Relaxed structures: Cmce Ga(111) on P63/mmc AgAlO2(10-10)

4 cells of Ga(111) on 3 of AgAlO2(10-10), with [1-10] along [1-210]; the film is strained by +3.6% and −2.1% in the plane and −0.1% along its normal. The learned potential PET-MAD placed the film on the substrate, for up to three pairs of terminations. DFT then relaxed up to 6 Å on each side of the interface, with the rest of the substrate held and the rest of the film rigid, and the same atoms of each slab alone.

The interface (Ag48Al48Ga64O96), relaxed in r2SCAN+rVV10:
256
Lattice="8.6075 0 0 0 12.2236 0 0 0 44.8" pbc="T T F"
Ag 0.002 3.053 6.978
Ag 2.872 3.053 6.978
Ag 5.741 3.053 6.978
O 2.868 0.948 7.159
O 5.737 0.948 7.159
O 8.607 0.948 7.159
O 2.867 5.158 7.159
O 5.737 5.158 7.159
O 8.606 5.158 7.159
Al 1.434 0.211 7.995
Al 4.303 0.211 7.995
Al 7.172 0.211 7.995
Al 1.434 5.895 7.995
Al 4.303 5.895 7.995
Al 7.172 5.895 7.995
O 2.868 7.041 8.697
O 5.737 7.041 8.697
O 8.606 7.041 8.697
Ag 0.001 9.167 8.699
Ag 2.87 9.167 8.699
Ag 5.739 9.167 8.699
O 2.868 11.29 8.699
O 5.737 11.29 8.699
O 8.606 11.29 8.699
Ag 1.435 3.055 9.575
Ag 4.304 3.055 9.575
Ag 7.173 3.055 9.575
O 1.435 0.957 9.684
O 4.304 0.957 9.684
O 7.173 0.957 9.684
O 1.434 5.152 9.684
O 4.304 5.152 9.684
O 7.173 5.152 9.684
Al 0 6.134 10.448
Al 2.869 6.134 10.448
Al 5.738 6.134 10.448
Al 0 12.2 10.448
Al 2.869 12.2 10.448
Al 5.738 12.2 10.448
Ag 1.436 9.167 11.235
Ag 4.305 9.167 11.235
Ag 7.174 9.167 11.235
O 1.435 7.079 11.263
O 4.304 7.079 11.263
O 7.173 7.079 11.263
O 1.434 11.254 11.264
O 4.303 11.254 11.264
O 7.173 11.254 11.264
O 0 0.942 12.105
O 2.869 0.942 12.105
O 5.739 0.942 12.105
Ag 0.001 3.056 12.081
Ag 2.87 3.056 12.081
Ag 5.74 3.056 12.081
O 0 5.169 12.105
O 2.869 5.169 12.105
O 5.738 5.169 12.105
Al 1.435 0 12.926
Al 4.304 0 12.926
Al 7.173 0 12.926
Al 1.435 6.112 12.926
Al 4.304 6.112 12.926
Al 7.173 6.112 12.926
O 0 7.065 13.754
O 2.869 7.065 13.754
O 5.738 7.065 13.754
Ag 0 9.168 13.754
Ag 2.869 9.168 13.754
Ag 5.738 9.168 13.754
O 0 11.27 13.754
O 2.869 11.27 13.754
O 5.738 11.27 13.754
O 1.435 0.954 14.583
O 4.304 0.954 14.583
O 7.173 0.954 14.583
Ag 1.435 3.056 14.583
Ag 4.304 3.056 14.583
Ag 7.173 3.056 14.583
O 1.435 5.158 14.583
O 4.304 5.158 14.583
O 7.173 5.158 14.583
Al 0 0 15.411
Al 2.869 0 15.411
Al 5.738 0 15.411
Al 0 6.112 15.411
Al 2.869 6.112 15.411
Al 5.738 6.112 15.411
O 1.435 7.065 16.239
O 4.304 7.065 16.239
O 7.173 7.065 16.239
Ag 1.435 9.168 16.239
Ag 4.304 9.168 16.239
Ag 7.173 9.168 16.239
O 1.435 11.27 16.239
O 4.304 11.27 16.239
O 7.173 11.27 16.239
O 0 0.954 17.067
O 2.869 0.954 17.067
O 5.738 0.954 17.067
Ag 0 3.056 17.067
Ag 2.869 3.056 17.067
Ag 5.738 3.056 17.067
O 0 5.158 17.067
O 2.869 5.158 17.067
O 5.738 5.158 17.067
Al 1.435 0 17.896
Al 4.304 0 17.896
Al 7.173 0 17.896
Al 1.435 6.112 17.896
Al 4.304 6.112 17.896
Al 7.173 6.112 17.896
O 0 7.065 18.724
O 2.869 7.065 18.724
O 5.738 7.065 18.724
Ag 0 9.168 18.724
Ag 2.869 9.168 18.724
Ag 5.738 9.168 18.724
O 0 11.27 18.724
O 2.869 11.27 18.724
O 5.738 11.27 18.724
O 1.435 0.954 19.552
O 4.304 0.954 19.552
O 7.173 0.954 19.552
Ag 1.435 3.056 19.552
Ag 4.304 3.056 19.552
Ag 7.173 3.056 19.552
O 1.435 5.158 19.552
O 4.304 5.158 19.552
O 7.173 5.158 19.552
Al 0 0 20.381
Al 2.869 0 20.381
Al 5.738 0 20.381
Al 0 6.112 20.381
Al 2.869 6.112 20.381
Al 5.738 6.112 20.381
O 1.439 7.072 21.223
O 4.307 7.07 21.223
O 7.176 7.066 21.227
O 1.43 11.26 21.205
O 4.305 11.258 21.211
O 7.165 11.265 21.218
Ag 1.436 9.166 21.281
Ag 4.312 9.165 21.287
Ag 7.171 9.167 21.294
O 2.866 0.94 22.033
O 5.723 0.943 22.035
O 8.603 0.95 22.025
O 5.739 5.149 22.016
O 0.012 5.155 22.02
O 2.875 5.163 22.024
Ag 2.858 3.05 22.089
Ag 5.753 3.046 22.098
Ag 8.594 3.052 22.111
Al 7.16 0.024 22.846
Al 1.444 6.091 22.833
Al 4.313 6.087 22.833
Al 7.181 6.064 22.838
Al 1.421 12.22 22.82
Al 4.301 12.214 22.837
O 0.02 7.041 23.73
O 2.885 7.041 23.745
O 5.742 7.024 23.725
O 2.87 11.239 23.669
O 5.723 11.262 23.74
O 8.58 11.255 23.683
Ag 2.892 9.143 23.915
Ag 0.012 9.152 23.917
Ag 5.76 9.143 23.983
O 7.191 5.048 24.423
O 1.459 5.074 24.442
O 1.429 0.975 24.455
O 4.28 0.967 24.503
O 7.155 1.008 24.451
O 4.304 5.059 24.451
Ag 4.332 3.014 24.61
Ag 1.362 3.024 24.682
Al 8.594 0.009 25.249
Al 5.777 5.989 25.245
Al 2.815 12.169 25.241
Al 5.737 0.03 25.297
Al 0.006 5.995 25.251
Al 2.878 6.037 25.284
Ag 7.135 2.998 25.584
O 1.397 11.509 26.136
O 1.436 6.513 26.314
O 4.341 6.511 26.314
O 7.2 6.559 26.311
O 4.239 11.652 26.317
O 7.177 11.804 26.362
Ag 4.487 9.195 26.645
Ag 7.374 8.883 26.657
Ag 1.41 9.633 27.24
Ga 0.234 2.741 27.542
Ga 6.455 3.776 27.97
Ga 1.234 7.228 28.072
Ga 7.587 11.096 28.075
Ga 4.578 6.728 28.198
Ga 3.644 11.748 28.162
Ga 7.109 6.452 28.348
Ga 2.261 1.649 28.547
Ga 4.201 3.214 29.017
Ga 6.042 9.036 28.953
Ga 3.213 9.176 29.024
Ga 0.346 4.796 29.103
Ga 7.29 1.487 29.316
Ga 1.158 11.501 29.366
Ga 2.853 5.476 29.462
Ga 5.581 11.707 29.66
Ga 1.046 1.73 30.837
Ga 7.467 7.739 30.81
Ga 5.26 1.807 31.047
Ga 3.223 7.78 31.117
Ga 8.569 4.156 31.526
Ga 4.298 4.287 31.503
Ga 2.201 10.282 31.471
Ga 6.537 10.181 31.552
Ga 6.414 5.59 31.745
Ga 4.218 11.664 31.924
Ga 8.541 11.671 31.867
Ga 1.948 5.589 31.961
Ga 7.402 1.89 32.348
Ga 0.844 8.088 32.331
Ga 2.974 1.876 32.438
Ga 5.275 7.975 32.45
Ga 3.267 4.215 33.922
Ga 7.57 4.215 33.922
Ga 1.115 10.327 33.922
Ga 5.418 10.327 33.922
Ga 0.117 0.628 34.342
Ga 4.421 0.628 34.342
Ga 2.269 6.74 34.342
Ga 6.572 6.74 34.342
Ga 2.111 1.973 35.007
Ga 6.414 1.973 35.007
Ga 4.262 8.084 35.007
Ga 8.566 8.084 35.007
Ga 1.038 4.395 35.237
Ga 5.342 4.395 35.237
Ga 3.19 10.507 35.237
Ga 7.494 10.507 35.237
Ga 3.426 0.464 36.758
Ga 7.73 0.464 36.758
Ga 1.274 6.576 36.758
Ga 5.578 6.576 36.758
Ga 2.027 3.326 37.561
Ga 6.331 3.326 37.561
Ga 4.179 9.438 37.561
Ga 8.483 9.438 37.561
Ga 4.149 4.584 37.719
Ga 8.453 4.584 37.719
Ga 1.997 10.695 37.719
Ga 6.301 10.695 37.719
Ga 1.221 1.006 37.863
Ga 5.524 1.006 37.863
Ga 3.373 7.117 37.863
Ga 7.676 7.117 37.863

The strained slab of Cmce Ga(111) alone (Ga64), relaxed in r2SCAN+rVV10:
64
Lattice="8.6075 0 0 0 12.2236 0 0 0 24" pbc="T T F"
Ga 3.029 11.337 6.938
Ga 0.887 5.26 7.542
Ga 2.201 1.481 7.608
Ga 5.201 5.109 7.739
Ga 0.106 7.734 7.706
Ga 0.1 2.917 7.839
Ga 6.521 8.955 7.843
Ga 4.366 7.761 7.926
Ga 2.161 9.137 7.976
Ga 7.336 11.302 7.998
Ga 6.604 1.644 8.082
Ga 4.22 2.841 8.072
Ga 4.905 11.82 8.56
Ga 2.969 5.663 8.714
Ga 7.337 5.653 8.731
Ga 1.069 11.579 8.67
Ga 1.054 1.702 10.094
Ga 7.482 7.869 10.166
Ga 3.132 7.878 10.28
Ga 5.257 1.753 10.351
Ga 8.568 4.126 10.549
Ga 6.375 10.274 10.523
Ga 4.233 4.183 10.597
Ga 2.137 10.262 10.67
Ga 8.425 11.634 11.018
Ga 1.917 5.54 11.122
Ga 6.263 5.522 11.12
Ga 4.156 11.652 11.082
Ga 2.969 1.907 11.637
Ga 7.392 1.884 11.573
Ga 0.847 8.026 11.634
Ga 5.223 8.005 11.587
Ga 3.26 4.196 13.089
Ga 7.564 4.196 13.089
Ga 1.108 10.307 13.089
Ga 5.412 10.307 13.089
Ga 0.11 0.609 13.51
Ga 4.414 0.609 13.51
Ga 2.262 6.721 13.51
Ga 6.566 6.721 13.51
Ga 2.104 1.953 14.175
Ga 6.408 1.953 14.175
Ga 4.256 8.065 14.175
Ga 8.56 8.065 14.175
Ga 1.032 4.376 14.405
Ga 5.335 4.376 14.405
Ga 3.184 10.487 14.405
Ga 7.487 10.487 14.405
Ga 3.42 0.445 15.925
Ga 7.724 0.445 15.925
Ga 1.268 6.557 15.925
Ga 5.572 6.557 15.925
Ga 2.021 3.307 16.729
Ga 6.325 3.307 16.729
Ga 4.173 9.419 16.729
Ga 8.476 9.419 16.729
Ga 4.142 4.564 16.886
Ga 8.446 4.564 16.886
Ga 1.99 10.676 16.886
Ga 6.294 10.676 16.886
Ga 1.214 0.986 17.031
Ga 5.518 0.986 17.031
Ga 3.366 7.098 17.031
Ga 7.67 7.098 17.031
